Relaxed structures from a DFT study of interstitial H in amorphous InGaZnO4

They can include metastable forms and reference structures, such as a clean host or a free molecule. Learned potentials proposed many of the starting structures, and made any amorphous part.

A periodic cell (24 Ga, 1 H, 24 In, 96 O and 24 Zn atoms, charge -1), relaxed in HSE06:
169
Lattice="12.9211 0 0 0 12.9211 0 0 0 12.9211" pbc="T T T"
O 11.379 3.406 0.025
O 10.711 6.852 0.023
Zn 11.937 5.283 0.161
Ga 8.881 6.856 0.171
O 9.104 11.496 0.248
O 8.323 3.657 0.256
In 3.713 4.71 0.48
O 2.877 6.757 0.488
Ga 10.034 0.078 0.625
O 5.975 7.877 0.599
Ga 4.144 8.174 0.779
O 1.287 11.278 0.868
O 6.474 1.504 1.119
O 5.816 4.877 1.089
O 11.461 9.754 1.075
O 3.473 2.475 1.27
In 7.422 9.749 1.261
O 9.656 1.682 1.432
O 0.553 2.577 1.452
In 12.153 7.875 1.52
Ga 7.953 2.459 1.627
O 0.01 5.939 1.637
Ga 12.552 11.105 1.554
O 11.515 12.659 1.65
O 3.74 9.699 1.661
O 8.149 6.489 1.857
Ga 6.251 6.465 1.999
In 3.035 11.596 1.966
In 11.511 2.735 2.074
Zn 4.931 1.557 2.335
Ga 2.029 3.171 2.308
O 2.848 4.851 2.397
Zn 1.715 6.545 2.384
O 4.557 7.266 2.581
O 0.953 8.492 2.659
O 6.137 10.066 2.843
O 10.839 4.459 2.9
O 8.788 9.911 2.914
O 3.767 0.187 3.09
Zn 9.428 5.704 3.108
O 10.78 7.323 3.174
O 8.123 2.931 3.357
O 12.649 11.024 3.41
In 4.249 9.169 3.647
O 5.005 2.848 3.747
Zn 12.229 5.536 3.763
O 6.247 5.889 3.942
Ga 9.83 8.71 3.863
O 2.646 10.7 3.902
In 11.356 12.634 3.869
O 11.599 1.804 3.967
Zn 4.011 5.963 3.984
Ga 0.994 9.794 3.956
O 9.215 0.227 4.076
O 1.913 2.748 4.077
Ga 7.258 9.727 4.247
O 1.07 6.164 4.263
Zn 9.626 2.183 4.393
In 6.666 3.88 4.396
O 8.157 8.145 4.605
Ga 3.567 3.008 4.88
O 8.665 5.271 4.978
In 2.949 12.744 4.965
O 3.403 7.633 5.067
O 0.939 0.263 5.174
Ga 7.463 6.64 5.237
Ga 7.909 12.708 5.237
O 5.543 9.417 5.295
O 10.613 9.465 5.335
In 0.242 2.477 5.366
O 6.151 0.133 5.496
O 11.994 4.359 5.505
O 3.91 4.71 5.461
Ga 1.567 7.363 5.514
O 7.82 10.86 5.61
O 1.082 9.148 5.702
O 11.299 12.333 5.904
H 12.34 7.134 5.965
O 3.612 1.579 6.055
O 9.554 2.727 6.239
O 6.425 3.407 6.355
Zn 4.742 7.956 6.531
In 9.836 11.03 6.475
O 3.507 11.528 6.534
In 10.064 4.743 6.564
In 5.559 11.168 6.586
Ga 0 12.657 6.693
O 6.565 6.859 6.82
O 1.604 3.585 6.899
In 11.462 8.28 6.938
In 5.684 1.58 6.992
Zn 0.11 4.981 7.02
O 8.68 12.81 6.978
O 9.958 6.834 7.131
Zn 2.1 10.322 7.117
O 1.396 6.452 7.188
O 12.913 1.498 7.256
In 3.075 5.104 7.287
Zn 6.635 4.947 7.487
Ga 9.087 1.592 7.55
O 0.486 11.246 7.697
Zn 2.365 2.006 7.765
O 3.987 6.85 7.953
O 5.483 9.606 7.996
O 10.623 9.964 8.053
O 11.551 4.389 8.22
O 5.725 12.585 8.201
O 8.494 4.937 8.271
Zn 6.63 8.126 8.426
O 7.534 1.89 8.548
O 4.355 2.049 8.521
Zn 12.01 2.429 8.623
O 2.689 9.277 8.658
Ga 9.157 6.621 8.772
Zn 1.63 7.69 8.754
O 10.307 1.493 8.89
O 12.666 8.307 8.999
O 2.097 0.627 9.157
O 5.785 4.922 9.152
Zn 7.321 0.029 9.251
O 3.029 4.37 9.276
O 8.299 8.195 9.287
In 12.405 10.393 9.366
In 4.11 0.15 9.49
Ga 4.303 9.551 9.454
Zn 8.027 3.56 9.642
Zn 9.392 9.77 9.577
In 4.387 6.297 9.936
O 8.923 11.806 9.923
O 11.941 12.47 9.888
O 10.412 6.357 10.036
In 4.793 3.358 10.091
Ga 11.258 4.65 10.076
Ga 10.278 0.202 10.169
O 5.41 8.143 10.199
O 12.738 3.162 10.29
Ga 0.784 12.914 10.279
O 2.245 6.674 10.431
O 4.096 11.15 10.406
In 1.418 4.595 10.52
O 9.752 3.69 10.619
O 1.059 11.106 10.591
O 10.878 9.584 10.845
In 11.765 7.622 10.95
O 6.577 12.876 11.116
O 4.369 1.561 11.196
O 6.721 3.201 11.153
O 12.576 5.575 11.165
O 4.757 4.996 11.61
Zn 6.742 8.158 11.699
Zn 7.931 11.604 11.665
O 0.98 0.879 11.877
O 9.998 0.984 11.85
O 7.639 6.219 11.866
Ga 1.957 7.576 12.018
O 3.264 8.911 12.017
In 2.36 10.747 12.048
Zn 5.225 11.617 11.991
Zn 6.229 1.554 12.12
Ga 9.747 2.876 12.238
O 2.13 3.645 12.207
Zn 0.174 2.613 12.29
O 6.578 10.332 12.331
Ga 6.745 4.682 12.358
O 0.301 8.162 12.354
In 2.821 1.46 12.537
Zn 10.154 9.854 12.639
O 8.578 8.669 12.766
O 3.628 12.303 12.91

A periodic cell (24 Ga, 1 H, 24 In, 96 O and 24 Zn atoms, charge -1), relaxed in r2SCAN:
169
Lattice="12.9211 0 0 0 12.9211 0 0 0 12.9211" pbc="T T T"
O 10.701 6.828 0.02
Zn 11.894 5.231 0.134
O 3.571 12.339 0.061
Ga 8.879 6.874 0.2
O 9.111 11.517 0.23
O 8.3 3.629 0.276
Ga 10.367 0.006 0.353
In 3.717 4.704 0.478
O 2.827 6.751 0.502
O 5.883 7.789 0.568
Ga 4.101 8.179 0.8
O 1.19 11.3 0.873
O 6.464 1.421 1.099
O 5.808 4.854 1.111
O 11.38 9.705 1.124
O 9.727 1.571 1.284
O 3.468 2.467 1.304
In 7.643 10.002 1.313
O 0.551 2.568 1.432
In 12.124 7.823 1.506
Ga 8.017 2.302 1.571
O 12.889 5.856 1.634
Ga 12.473 11.054 1.643
O 3.74 9.741 1.663
O 8.136 6.508 1.882
O 11.495 12.626 1.86
In 11.48 2.626 2.029
Ga 6.225 6.483 1.975
In 2.885 11.57 2.027
Zn 4.919 1.514 2.334
Ga 2.012 3.175 2.318
Zn 1.697 6.507 2.342
O 2.861 4.846 2.413
O 4.51 7.289 2.609
O 0.964 8.416 2.625
O 6.202 10.036 2.832
O 10.773 4.358 2.907
O 8.876 9.982 3.045
O 3.759 0.124 3.116
Zn 9.427 5.689 3.087
O 10.782 7.285 3.219
O 8.137 2.841 3.294
O 12.575 10.892 3.498
In 4.236 9.187 3.649
O 5.008 2.82 3.741
Zn 12.235 5.39 3.672
O 6.204 5.871 3.905
Ga 9.873 8.692 3.934
In 11.31 12.581 3.947
O 11.61 1.783 3.992
Zn 3.987 5.955 3.961
Ga 0.884 9.644 4.004
O 2.531 10.593 3.99
O 9.187 0.214 4.114
O 1.927 2.715 4.083
O 1.05 6.014 4.214
Zn 9.654 2.175 4.329
In 6.711 3.85 4.329
Ga 7.274 9.717 4.274
O 8.181 8.149 4.68
Ga 3.579 3.02 4.878
O 8.632 5.286 4.952
In 2.932 12.697 4.988
O 3.32 7.651 5.098
O 0.909 0.218 5.171
Ga 7.383 6.639 5.184
Ga 7.857 12.742 5.241
O 5.527 9.392 5.301
In 0.26 2.427 5.371
O 10.623 9.5 5.399
O 6.097 0.152 5.455
O 12.047 4.316 5.489
O 3.878 4.74 5.463
Ga 1.542 7.201 5.461
O 0.54 8.746 5.627
O 7.76 10.874 5.668
O 11.252 12.408 6.008
O 3.608 1.576 6.052
O 9.507 2.75 6.147
O 6.402 3.427 6.311
In 10.125 4.727 6.458
In 9.773 11.069 6.525
Zn 4.672 8.001 6.555
In 5.613 11.15 6.6
O 3.572 11.542 6.558
Ga -0.001 12.626 6.721
O 6.458 6.868 6.77
O 1.639 3.558 6.945
In 11.745 8.523 6.937
In 5.666 1.595 6.978
O 10.482 6.839 7.003
O 8.592 12.86 7.017
Zn 0.096 4.869 7.095
O 1.257 6.441 7.178
In 3.041 5.129 7.301
O 0.19 1.44 7.353
Zn 6.66 4.965 7.421
Ga 9.067 1.67 7.498
Zn 2.417 1.896 7.705
O 0.469 11.16 7.669
Zn 2.357 11.006 7.898
O 3.796 6.986 8.006
O 5.445 9.59 8.037
O 8.573 5.08 8.086
O 10.671 10.083 8.085
O 11.521 4.278 8.192
O 5.779 12.599 8.172
Zn 6.649 8.11 8.39
O 7.533 1.988 8.533
Ga 9.383 6.723 8.524
O 4.359 2.049 8.565
Zn 12.093 2.326 8.689
Zn 1.749 7.782 8.689
O 10.339 1.487 8.772
O 2.404 0.151 8.866
O 8.426 8.245 8.949
O 12.752 8.396 8.93
O 2.675 9.464 9.002
Zn 7.399 0.055 9.133
O 5.833 4.995 9.108
O 3.075 4.442 9.293
In 12.382 10.49 9.421
H 1.69 0.152 9.524
Zn 9.372 9.811 9.542
Zn 8.024 3.705 9.575
Ga 4.401 9.562 9.612
In 4.416 0.196 9.7
O 10.455 6.392 9.932
O 8.815 11.774 9.872
Ga 11.259 4.656 10.03
In 4.395 6.34 9.957
O 11.784 12.474 10.015
Ga 10.126 0.237 10.077
In 4.826 3.418 10.088
O 5.526 8.145 10.236
O 12.75 3.212 10.28
O 2.235 6.724 10.426
In 1.428 4.652 10.522
O 9.715 3.765 10.571
O 4.149 11.166 10.556
O 10.834 9.546 10.82
In 11.782 7.63 10.919
O 0.7 11.083 11.006
O 6.436 12.918 11.012
O 6.743 3.238 11.125
O 12.559 5.596 11.161
O 4.339 1.673 11.279
O 4.773 5.036 11.608
O 9.595 1.033 11.67
Zn 7.892 11.746 11.669
O 0.955 0.914 11.777
Zn 6.756 8.18 11.809
Ga 12.569 12.478 11.774
O 7.66 6.22 11.886
Ga 1.934 7.597 12.023
O 3.277 8.908 12.025
In 2.392 10.77 12.009
Zn 6.25 1.595 12.108
Zn 0.164 2.649 12.245
Ga 9.671 2.87 12.166
O 2.115 3.669 12.215
Zn 5.21 11.648 12.228
Ga 6.774 4.681 12.394
O 0.271 8.152 12.382
O 6.601 10.43 12.434
In 2.749 1.461 12.585
Zn 10.171 9.886 12.593
O 8.561 8.692 12.797
O 11.34 3.365 12.882

A periodic cell (24 Ga, 1 H, 24 In, 96 O and 24 Zn atoms, charge -1), relaxed in HSE06:
169
Lattice="12.9211 0 0 0 12.9211 0 0 0 12.9211" pbc="T T T"
O 10.685 6.838 0.022
Zn 11.879 5.247 0.131
O 3.566 12.328 0.057
Ga 8.866 6.888 0.211
O 9.117 11.521 0.234
O 8.288 3.604 0.257
Ga 10.378 0.006 0.353
In 3.709 4.717 0.465
O 2.823 6.759 0.506
O 5.851 7.762 0.559
Ga 4.089 8.18 0.816
O 1.199 11.297 0.888
O 6.466 1.426 1.096
O 5.792 4.855 1.083
O 11.4 9.707 1.116
O 9.737 1.578 1.281
O 3.454 2.444 1.298
In 7.665 10.043 1.325
O 0.54 2.582 1.443
In 12.113 7.827 1.511
Ga 8.02 2.298 1.571
O 12.867 5.869 1.637
O 3.749 9.733 1.694
Ga 12.48 11.054 1.652
O 8.121 6.484 1.877
O 11.492 12.616 1.862
In 11.481 2.637 2.031
Ga 6.215 6.471 1.966
In 2.89 11.554 2.032
Zn 4.911 1.51 2.335
Ga 2.016 3.167 2.311
Zn 1.678 6.501 2.337
O 2.856 4.838 2.39
O 4.522 7.286 2.627
O 0.938 8.417 2.634
O 6.22 10.044 2.823
O 10.771 4.351 2.911
O 3.76 0.099 3.118
Zn 9.422 5.684 3.095
O 8.884 9.99 3.057
O 10.765 7.291 3.209
O 8.129 2.852 3.289
O 12.572 10.901 3.505
O 4.992 2.82 3.744
Zn 12.232 5.395 3.674
In 4.238 9.184 3.661
O 6.212 5.84 3.902
Ga 9.858 8.684 3.938
In 11.29 12.59 3.928
O 11.613 1.78 3.984
Zn 3.988 5.948 3.97
Ga 0.874 9.647 4.007
O 2.526 10.581 3.99
O 9.184 0.228 4.117
O 1.922 2.725 4.08
O 1.053 6.021 4.214
Zn 9.653 2.19 4.333
In 6.694 3.829 4.328
Ga 7.272 9.722 4.271
O 8.156 8.139 4.647
Ga 3.567 3.024 4.886
O 8.645 5.293 4.971
In 2.938 12.699 4.984
O 3.319 7.655 5.1
O 0.936 0.23 5.185
Ga 7.38 6.628 5.175
O 5.524 9.414 5.293
Ga 7.875 12.728 5.253
In 0.257 2.424 5.359
O 10.603 9.458 5.419
O 6.123 0.147 5.481
O 12.041 4.308 5.489
O 3.871 4.737 5.48
Ga 1.542 7.203 5.461
O 0.529 8.739 5.629
O 7.773 10.866 5.668
O 3.625 1.575 6.047
O 11.268 12.363 5.971
O 9.521 2.746 6.161
O 6.414 3.417 6.307
In 10.129 4.721 6.47
In 9.79 11.049 6.514
O 3.581 11.546 6.543
Zn 4.673 7.998 6.554
In 5.612 11.156 6.599
Ga 12.915 12.636 6.706
O 6.46 6.869 6.759
O 1.651 3.551 6.931
In 11.741 8.507 6.946
In 5.675 1.596 6.976
O 10.492 6.824 7.024
O 8.629 12.84 7.01
Zn 0.105 4.854 7.082
O 1.26 6.435 7.169
O 0.143 1.455 7.319
In 3.037 5.132 7.312
Zn 6.666 4.961 7.427
Ga 9.091 1.646 7.495
Zn 2.445 1.913 7.7
O 0.473 11.198 7.688
Zn 2.355 11.01 7.875
O 3.779 6.988 8.009
O 5.461 9.593 8.025
O 8.571 5.071 8.105
O 10.682 10.083 8.079
O 11.527 4.284 8.195
O 5.778 12.598 8.174
Zn 6.66 8.111 8.388
O 7.56 1.968 8.525
Ga 9.389 6.709 8.537
O 4.392 2.054 8.565
Zn 12.089 2.333 8.689
Zn 1.754 7.784 8.69
O 10.341 1.476 8.787
O 2.419 0.191 8.862
O 8.437 8.235 8.944
O 12.754 8.408 8.924
O 2.691 9.47 8.975
Zn 7.394 0.05 9.141
O 5.756 5.008 9.067
O 3.035 4.422 9.289
In 12.388 10.492 9.419
H 1.706 0.186 9.515
Zn 9.388 9.806 9.534
Zn 8.064 3.659 9.579
Ga 4.408 9.576 9.588
In 4.423 0.208 9.694
O 10.471 6.387 9.935
O 8.813 11.774 9.882
Ga 11.274 4.653 10.033
In 4.384 6.357 9.955
O 11.779 12.456 10.022
Ga 10.129 0.228 10.089
In 4.808 3.437 10.08
O 5.51 8.158 10.233
O 12.761 3.218 10.28
O 2.24 6.727 10.437
In 1.43 4.654 10.543
O 4.149 11.176 10.536
O 9.738 3.758 10.583
O 10.836 9.534 10.819
In 11.782 7.628 10.919
O 6.432 0.007 11.022
O 0.699 11.079 11.01
O 6.728 3.265 11.104
O 12.564 5.595 11.16
O 4.332 1.679 11.264
O 4.744 5.043 11.59
O 9.594 1.032 11.672
Zn 7.893 11.757 11.677
O 0.965 0.911 11.791
Zn 6.736 8.203 11.831
Ga 12.57 12.478 11.773
O 7.656 6.231 11.896
Ga 1.932 7.606 12.029
In 2.384 10.788 12.011
Zn 6.247 1.619 12.1
O 3.248 8.932 12.058
Ga 9.685 2.863 12.176
O 2.118 3.673 12.224
Zn 5.208 11.645 12.204
Zn 0.169 2.647 12.252
Ga 6.779 4.689 12.386
O 0.261 8.128 12.375
O 6.609 10.441 12.451
In 2.759 1.454 12.575
Zn 10.177 9.88 12.598
O 8.551 8.705 12.83
O 11.344 3.37 12.889

A periodic cell (24 Ga, 24 In, 96 O and 24 Zn atoms), relaxed in r2SCAN:
168
Lattice="12.9211 0 0 0 12.9211 0 0 0 12.9211" pbc="T T T"
O 11.283 3.393 0.02
Zn 11.876 5.249 0.136
Ga 8.856 6.9 0.171
O 8.949 11.498 0.244
O 8.257 3.729 0.263
In 3.721 4.722 0.471
O 2.792 6.756 0.52
O 5.903 7.819 0.547
Ga 9.817 0.119 0.673
O 0.816 11.513 0.693
Ga 4.109 8.176 0.776
O 11.229 9.681 1.042
O 6.395 1.541 1.08
O 5.807 4.878 1.091
O 3.433 2.482 1.258
In 7.553 9.923 1.269
O 0.493 2.681 1.448
O 9.543 1.719 1.513
In 12.043 7.828 1.476
Ga 7.853 2.526 1.635
O 12.844 5.871 1.64
O 3.648 9.734 1.601
Ga 12.23 11.035 1.627
In 2.695 11.526 1.724
O 11.322 12.663 1.662
O 8.127 6.551 1.862
Ga 6.218 6.506 1.968
In 11.435 2.724 2.066
Zn 4.817 1.474 2.314
Ga 2.002 3.196 2.3
Zn 1.654 6.54 2.295
O 2.86 4.861 2.411
O 0.847 8.497 2.547
O 4.509 7.319 2.579
O 6.144 10.07 2.772
O 3.583 0.054 2.896
O 10.723 4.4 2.992
O 8.829 9.96 2.998
Zn 9.379 5.726 3.112
O 10.756 7.307 3.208
O 8.024 2.967 3.376
O 12.41 10.924 3.448
In 4.157 9.252 3.584
Zn 12.216 5.446 3.686
O 4.872 2.744 3.766
O 2.385 10.634 3.812
O 6.204 5.887 3.878
Zn 3.918 5.981 3.923
Ga 9.824 8.694 3.928
In 11.286 12.658 3.924
O 11.564 1.807 3.962
Ga 0.769 9.678 3.954
O 9.182 0.263 4.062
O 1.845 2.734 4.059
O 1.047 6.093 4.163
Ga 7.223 9.719 4.211
In 6.491 3.868 4.347
Zn 9.558 2.238 4.362
O 8.135 8.157 4.66
In 2.849 12.618 4.838
Ga 3.446 3.018 4.926
O 8.688 5.31 5
O 3.301 7.671 5.044
O 0.831 0.175 5.111
Ga 7.4 6.616 5.165
O 5.486 9.407 5.19
Ga 7.891 12.735 5.218
O 6.114 0.132 5.305
In 0.206 2.417 5.352
O 3.935 4.733 5.448
Ga 1.53 7.243 5.45
O 10.598 9.444 5.416
O 12.096 4.335 5.482
O 0.519 8.794 5.596
O 7.756 10.872 5.599
O 3.55 1.483 5.979
O 11.227 12.379 5.978
O 9.76 2.625 6.249
O 6.525 3.344 6.321
O 3.523 11.438 6.413
In 10.172 4.68 6.459
Zn 4.693 8.012 6.462
In 9.762 11.021 6.501
In 5.59 11.176 6.474
O 6.41 6.794 6.707
Ga 12.885 12.616 6.703
In 5.601 1.547 6.793
O 1.745 3.529 6.916
O 10.574 6.789 7.033
In 11.77 8.513 6.951
O 8.639 12.813 6.994
Zn 0.165 4.828 7.091
O 1.264 6.448 7.142
O 0.185 1.447 7.293
In 3.084 5.175 7.288
Zn 6.706 4.894 7.423
Ga 9.366 1.497 7.597
Zn 2.404 1.782 7.703
O 5.639 9.53 7.821
O 0.434 11.257 7.8
O 3.721 7.13 7.986
Zn 2.379 11.33 7.997
O 5.872 12.642 8.043
O 8.608 5.045 8.091
O 10.697 10.114 8.098
O 11.595 4.197 8.202
Zn 6.718 7.929 8.303
O 4.535 2.176 8.461
Ga 9.447 6.676 8.521
O 7.911 1.923 8.662
Zn 12.218 2.276 8.747
Zn 1.822 7.889 8.668
O 2.58 0.185 8.833
O 10.673 1.037 8.868
O 8.475 8.195 8.885
O 12.818 8.427 8.924
O 5.758 5.16 9.017
Zn 7.47 0.054 9.082
O 2.804 9.633 9.104
O 3.097 4.513 9.282
Ga 4.65 9.584 9.338
Zn 8.162 3.65 9.549
Zn 9.347 9.775 9.497
In 12.326 10.482 9.493
In 4.5 0.312 9.57
O 10.491 6.312 9.939
O 8.858 11.746 9.927
In 4.893 3.515 10.003
Ga 11.332 4.605 10.03
In 4.339 6.433 9.953
O 5.615 8.149 10.112
O 12.806 3.196 10.328
O 4.573 11.173 10.324
Ga 10.196 0.142 10.382
O 2.2 6.768 10.417
O 9.827 3.646 10.549
In 1.461 4.673 10.507
O 10.805 9.437 10.762
O 0.91 11.046 10.811
In 11.8 7.579 10.904
O 6.495 0.078 11.005
O 6.794 3.329 11.05
O 11.534 12.072 11.111
O 4.411 1.761 11.205
O 12.59 5.571 11.192
In 2.774 10.604 11.242
O 4.79 5.102 11.59
Zn 7.794 11.624 11.584
Zn 6.733 8.172 11.744
O 7.66 6.265 11.831
O 0.917 1.012 11.942
O 9.622 1.058 11.903
Ga 1.907 7.606 12.043
O 3.353 8.802 11.979
Ga 0.236 12.283 11.97
Zn 6.298 1.689 12.062
Ga 9.634 2.943 12.212
O 2.139 3.702 12.202
Zn 5.229 11.767 12.181
Zn 0.164 2.755 12.329
Ga 6.724 4.765 12.327
O 0.244 8.17 12.373
O 6.504 10.42 12.409
In 2.816 1.525 12.46
Zn 10.095 9.92 12.473
O 8.52 8.713 12.718
O 3.424 12.243 12.681
O 10.673 6.825 12.911
